Relaxed surfaces of Ti5Si3 (P63/mcm)

Miller indices refer to the conventional cell with roughly a = 7.4 Å, c = 5.1 Å. A slab's termination, or an adsorbate's site, needn't be the most stable one. Unless it was free, the lattice is the bulk crystal's, which may come from another functional.

A (0001) slab (12 Si and 20 Ti atoms), relaxed in r2SCAN with the first 16 atoms held:
32
Lattice="7.4446 0 0 -3.7223 6.4472 0 0 0 23.6456" pbc="T T F"
Ti 1.866 0 9.906
Si 4.527 0 9.906
Ti -0.933 1.616 9.906
Si 1.459 2.527 9.906
Si -2.264 3.921 9.906
Ti 2.789 4.831 9.906
Ti 3.722 2.149 11.184
Ti 0 4.298 11.184
Si 2.918 0 12.462
Ti 5.579 0 12.462
Ti 0.933 1.616 12.462
Si -1.459 2.527 12.462
Si 2.264 3.921 12.462
Ti -2.789 4.831 12.462
Ti 3.722 2.149 13.74
Ti 0 4.298 13.74
Si 2.868 0 7.329
Si -1.434 2.484 7.329
Si 2.288 3.963 7.329
Ti 5.548 0 7.504
Ti 0.949 1.643 7.504
Ti -2.774 4.804 7.504
Ti 3.722 2.149 8.455
Ti 0 4.298 8.455
Ti 1.884 0 14.849
Ti -0.942 1.631 14.849
Ti 2.781 4.816 14.849
Si 4.519 0 15.113
Si 1.463 2.533 15.113
Si -2.26 3.914 15.113
Ti 3.722 2.149 16.247
Ti 0 4.298 16.247

A (0001) slab (12 Si and 20 Ti atoms), relaxed in r2SCAN:
32
Lattice="7.4446 0 0 -3.7223 6.4472 0 0 0 24.9236" pbc="T T F"
Ti 3.722 2.149 7.417
Si 4.542 0.005 8.539
Si 1.456 2.511 8.539
Si 5.169 3.931 8.539
Ti 1.883 0.013 8.812
Ti 6.492 1.624 8.812
Ti 2.792 4.81 8.812
Ti 0 4.298 9.729
Ti 3.722 2.149 9.89
Ti 5.581 0.01 11.172
Ti 0.94 1.609 11.172
Si -1.449 2.552 11.208
Si 2.237 3.917 11.208
Ti 4.645 4.829 11.172
Si -0.788 6.426 11.208
Ti 3.722 2.149 12.447
Ti 0 4.298 12.476
Si 4.51 0.021 13.715
Si 1.485 2.531 13.715
Si 5.171 3.896 13.715
Ti -0.923 1.619 13.751
Ti 2.782 4.838 13.751
Ti -1.859 6.437 13.751
Ti 0 4.298 15.034
Ti 3.722 2.149 15.195
Ti 0.931 1.637 16.111
Ti -2.77 4.823 16.111
Ti 1.839 6.435 16.111
Si -1.447 2.516 16.385
Si 2.267 3.936 16.385
Si -0.82 6.442 16.385
Ti 0 4.298 17.507

A (10-10) slab (12 Si and 20 Ti atoms), relaxed in r2SCAN with the first 12 atoms held:
32
Lattice="5.1118 0 0 0 7.4446 0 0 0 25.9785" pbc="T T F"
Si 1.278 2.264 11.271
Si 3.834 5.181 11.271
Ti 0 0 11.648
Ti 2.556 0 11.648
Ti 3.834 2.789 12.181
Ti 1.278 4.655 12.181
Si 3.834 0.805 13.797
Ti 1.278 1.856 13.797
Ti 3.834 5.588 13.797
Si 1.278 6.64 13.797
Ti 3.834 2.789 15.413
Ti 1.278 4.655 15.413
Si 1.278 2.94 7.328
Si 3.834 4.505 7.328
Ti 3.834 1.894 7.435
Ti 1.278 5.551 7.435
Ti 1.278 0.951 8.934
Ti 3.834 6.494 8.934
Ti 0 3.722 9.485
Ti 2.556 3.722 9.485
Si 3.834 1.443 9.875
Si 1.278 6.002 9.875
Ti 0 0 15.998
Ti 2.556 0 15.998
Si 1.278 2.289 16.252
Si 3.834 5.156 16.252
Si 3.834 1.454 17.941
Si 1.278 5.991 17.941
Ti 0 3.722 18.008
Ti 2.556 3.722 18.008
Ti 1.278 1.034 18.442
Ti 3.834 6.411 18.442

A (10-11) slab (18 Si and 30 Ti atoms), relaxed in r2SCAN:
48
Lattice="7.4446 0 0 3.7223 8.2278 0 0 0 26.7114" pbc="T T F"
Ti 0.853 1.208 7.615
Si 5.929 0.367 7.986
Ti 3.685 6.451 7.96
Si 4.371 4.031 8.37
Ti 3.664 1.49 8.545
Ti 9.231 3.96 8.526
Si 5.964 7.582 8.741
Ti 6.506 2.718 9.359
Ti 8.377 6.806 9.43
Si 1.463 1.965 9.981
Ti 3.723 8.008 10.033
Si 2.95 5.518 10.292
Ti 5.615 5.558 10.296
Si 5.176 0.875 10.701
Ti 3.724 3.044 10.697
Ti 2.808 0.162 11.357
Ti 8.388 4.305 11.356
Si 5.992 3.601 11.93
Ti 7.415 1.385 12.036
Ti 9.306 7.151 12.335
Si 4.541 7.14 12.354
Ti 3.717 4.668 12.675
Si 2.254 2.468 12.781
Ti 4.645 1.754 13.326
Ti 6.522 5.898 13.385
Si 8.913 5.183 13.931
Ti 7.45 2.983 14.036
Ti 1.861 0.501 14.377
Si 6.626 0.512 14.358
Ti 3.752 6.266 14.675
Si 5.175 4.05 14.782
Ti 2.779 3.346 15.355
Ti 8.359 7.489 15.354
Ti 7.443 4.607 16.014
Si 5.991 6.777 16.011
Ti 5.552 2.093 16.416
Si 8.217 2.133 16.42
Si 9.704 5.686 16.73
Ti 3.722 7.871 16.678
Ti 2.79 0.846 17.282
Ti 4.661 4.934 17.352
Si 5.203 0.069 17.971
Ti 1.936 3.692 18.186
Ti 7.503 6.161 18.166
Si 6.796 3.62 18.342
Si 5.238 7.284 18.725
Ti 7.482 1.2 18.751
Ti 10.314 6.443 19.096
